Relaxed surfaces of TiV9O25 (P-1)

Miller indices refer to the conventional cell with roughly a = 14.3 Å, b = 14.2 Å, c = 7.7 Å, alpha = 111.8°, beta = 137.8°, gamma = 89.9°. A slab's termination, or an adsorbate's site, needn't be the most stable one. Unless it was free, the lattice is the bulk crystal's, which may come from another functional.

A (001) slab (100 O, 4 Ti and 36 V atoms, net moment 4 μB), relaxed in r2SCAN+U with the first 40 atoms held:
140
Lattice="0.0301 14.2406 0 -14.2533 0 0 0 0 25.1711" pbc="T T F"
O -9.251 0.746 6.125
O -3.616 3.61 6.179
O -12.045 6.406 6.205
O -6.44 9.196 6.199
O -0.637 12.077 6.19
V -3.531 3.588 7.732
V -0.722 12.083 7.744
V -12.094 6.422 7.76
V -6.402 9.215 7.754
Ti -9.263 0.718 7.926
O -11.083 0.134 8.107
O -7.459 1.314 8.144
O -2.997 1.827 8.111
O -1.783 4.139 8.057
O -13.836 5.833 8.116
O -4.658 9.805 8.109
O -0.131 10.316 8.131
O -2.466 11.523 8.067
O -1.282 13.866 8.056
O -5.302 3.03 8.207
O -11.527 4.686 8.241
O -4.104 5.315 8.224
O -10.329 6.966 8.208
O -5.827 7.477 8.189
O -12.649 8.163 8.165
O -8.152 8.655 8.208
O -6.972 10.964 8.18
O -13.22 12.647 8.231
O -8.665 13.124 8.243
O -9.839 2.544 8.29
V -2.14 0.707 9.067
V -0.691 4.967 9.077
V -13.503 9.274 9.135
V -3.564 10.681 9.076
V -12.097 13.515 9.146
V -6.39 2.175 9.159
V -4.992 6.392 9.195
V -9.248 7.817 9.189
V -7.79 12.052 9.189
V -10.703 3.607 9.251
O -0.996 1.535 10.035
O -1.555 6.074 10.028
O -2.687 9.594 10.039
O -4.393 11.815 10.043
O -3.232 14.084 10.034
O -12.956 0.402 10.134
O -5.54 1.026 10.108
O -7.292 3.286 10.126
O -14.124 3.829 10.054
O -6.12 5.533 10.145
O -0.352 8.417 10.146
O -10.138 8.951 10.124
O -12.391 10.166 10.07
O -11.176 12.406 10.079
O -6.657 12.96 10.121
O -11.839 2.708 10.184
O -8.379 6.699 10.174
O -3.89 7.264 10.189
O -8.912 11.199 10.183
O -9.569 4.451 10.25
O -0.741 12.101 10.283
O -9.285 0.71 10.424
O -3.467 3.554 10.526
O -6.36 9.245 10.516
V -4.951 13.539 10.543
V -13.556 2.123 10.57
O -12.15 6.405 10.552
Ti -2.11 7.832 10.566
V -10.645 10.685 10.58
V -7.852 4.982 10.654
V -9.236 0.71 12.023
V -3.534 3.567 12.106
V -12.109 6.392 12.133
V -6.415 9.246 12.097
Ti -0.696 12.1 12.111
O -4.91 13.527 12.124
O -13.623 2.135 12.15
O -10.701 10.685 12.16
O -7.803 4.981 12.253
O -7.52 1.239 12.427
O -2.066 7.831 12.394
O -10.969 0.159 12.531
O -5.25 2.982 12.494
O -4.135 5.288 12.541
O -8.148 8.732 12.494
O -2.454 11.514 12.53
O -13.169 12.669 12.488
O -8.68 13.233 12.503
O -2.966 1.862 12.623
O -9.797 2.405 12.551
O -1.841 4.156 12.64
O -11.55 4.664 12.567
O -13.828 5.848 12.641
O -10.402 6.971 12.555
O -5.885 7.524 12.598
O -12.666 8.117 12.634
O -4.669 9.764 12.605
O -0.118 10.338 12.635
O -6.921 10.981 12.552
O -1.252 13.856 12.648
V -6.386 2.084 13.427
V -10.699 3.517 13.517
V -4.963 6.415 13.53
V -9.27 7.879 13.487
V -3.557 10.657 13.54
V -7.811 12.114 13.487
V -12.066 13.541 13.481
V -2.146 0.723 13.599
V -0.696 4.984 13.608
V -13.496 9.251 13.6
O -5.563 1.005 14.438
O -7.252 3.146 14.386
O -8.395 6.807 14.434
O -3.838 7.283 14.443
O -12.984 0.376 14.454
O -11.788 2.663 14.469
O -9.631 4.378 14.532
O -10.09 8.967 14.496
O -2.676 9.615 14.545
O -8.908 11.274 14.467
O -4.41 11.769 14.51
O -11.232 12.454 14.486
O -6.73 12.965 14.469
O -1.053 1.551 14.62
O -14.093 3.863 14.564
O -6.006 5.555 14.57
O -1.524 6.065 14.619
O -0.341 8.409 14.608
O -12.403 10.127 14.568
O -3.223 14.098 14.561
Ti -7.826 4.973 14.751
V -13.559 2.103 14.944
V -2.084 7.85 14.931
V -10.658 10.716 14.922
V -4.966 13.509 14.917
O -13.474 2.082 16.497
O -2.169 7.855 16.485
O -10.619 10.735 16.476
O -5.015 13.524 16.471
O -7.835 4.945 16.553
